Relaxed structures: Ir(111) on SiO2(100) (rutile structure)

The metal film is strained to fit the substrate, and the learned potential PET-MAD placed it. DFT then relaxed the substrate's upper half and the film's two nearest planes, with the rest of the film rigid.

The substrate's slab alone (48 O and 24 Si atoms), relaxed in r2SCAN+rVV10:
72
Lattice="-4.1754 5.3358 0 -8.3508 -5.3358 0 0 0 28.8103" pbc="T T F"
O -7.774 -4.003 5.5
O -7.774 -1.336 5.5
O -3.599 -1.336 5.5
O -7.774 1.332 5.5
O -3.599 1.332 5.5
O -3.599 4 5.5
Si -8.251 -2.669 6.406
Si -12.426 -0.001 6.406
Si -8.251 -0.002 6.406
Si -4.075 -0.002 6.406
Si -8.251 2.666 6.406
Si -4.075 2.666 6.406
O -9.275 -4.002 7.15
O -9.274 -1.335 7.15
O -5.099 -1.335 7.15
O -9.274 1.333 7.15
O -5.099 1.333 7.15
O -5.099 4.001 7.15
O -7.115 -2.668 7.694
O -11.29 -0.001 7.694
O -7.115 -0.001 7.694
O -2.939 -0.001 7.694
O -7.115 2.667 7.694
O -2.939 2.667 7.694
Si -10.431 -1.334 8.477
Si -6.255 -1.334 8.477
Si -10.431 1.334 8.477
Si -6.256 1.334 8.477
Si -2.08 1.334 8.477
Si -6.256 4.002 8.477
O -9.628 -2.668 9.29
O -5.452 -2.668 9.29
O -9.628 0 9.29
O -5.452 0 9.29
O -1.277 0 9.29
O -5.452 2.668 9.29
O -7.536 -4.002 9.773
O -7.536 -1.334 9.773
O -3.361 -1.334 9.773
O -7.536 1.334 9.773
O -3.361 1.334 9.773
O -3.361 4.002 9.773
Si -8.345 -2.668 10.579
Si -12.521 0 10.579
Si -8.345 0 10.579
Si -4.17 0 10.579
Si -8.345 2.668 10.579
Si -4.17 2.668 10.579
O -9.209 -4.002 11.358
O -9.209 -1.334 11.358
O -5.034 -1.334 11.358
O -9.209 1.334 11.358
O -5.034 1.334 11.358
O -5.034 4.002 11.358
O -7.193 -2.668 11.911
O -11.368 0 11.911
O -7.193 0 11.911
O -3.018 0 11.911
O -7.193 2.668 11.911
O -3.018 2.668 11.911
Si -10.342 -1.334 12.65
Si -6.166 -1.334 12.65
Si -10.342 1.334 12.65
Si -6.166 1.334 12.65
Si -1.991 1.334 12.65
Si -6.166 4.002 12.65
O -9.861 -2.668 13.554
O -5.686 -2.668 13.554
O -9.861 0 13.554
O -5.686 0 13.554
O -1.511 0 13.554
O -5.686 2.668 13.554

The strained film alone (44 Ir atoms), relaxed in r2SCAN+rVV10:
44
Lattice="-4.1754 5.3358 0 -8.3508 -5.3358 0 0 0 28.8103" pbc="T T F"
Ir -7.205 -4.565 15.84
Ir -5.307 -2.625 15.84
Ir -7.964 -2.14 15.84
Ir -10.621 -1.655 15.84
Ir -3.409 -0.685 15.84
Ir -6.066 -0.2 15.84
Ir -8.723 0.285 15.84
Ir -1.511 1.256 15.84
Ir -4.168 1.741 15.84
Ir -6.826 2.226 15.84
Ir -4.928 4.166 15.84
Ir -8.391 -3.605 18.052
Ir -3.836 -2.15 18.052
Ir -6.493 -1.665 18.052
Ir -9.15 -1.18 18.052
Ir -11.807 -0.695 18.052
Ir -1.938 -0.21 18.052
Ir -4.595 0.275 18.052
Ir -7.252 0.76 18.052
Ir -9.909 1.246 18.052
Ir -2.697 2.216 18.052
Ir -5.354 2.701 18.052
Ir -6.912 -3.129 20.255
Ir -9.569 -2.644 20.255
Ir -5.014 -1.189 20.255
Ir -7.671 -0.704 20.255
Ir -10.329 -0.219 20.255
Ir -0.459 0.266 20.255
Ir -3.116 0.751 20.255
Ir -5.774 1.236 20.255
Ir -8.431 1.721 20.255
Ir -3.876 3.177 20.255
Ir -6.533 3.662 20.255
Ir -7.292 -4.585 22.468
Ir -5.394 -2.644 22.468
Ir -8.051 -2.159 22.468
Ir -10.708 -1.674 22.468
Ir -3.496 -0.704 22.468
Ir -6.153 -0.219 22.468
Ir -8.81 0.266 22.468
Ir -1.598 1.236 22.468
Ir -4.255 1.721 22.468
Ir -6.912 2.206 22.468
Ir -5.014 4.147 22.468
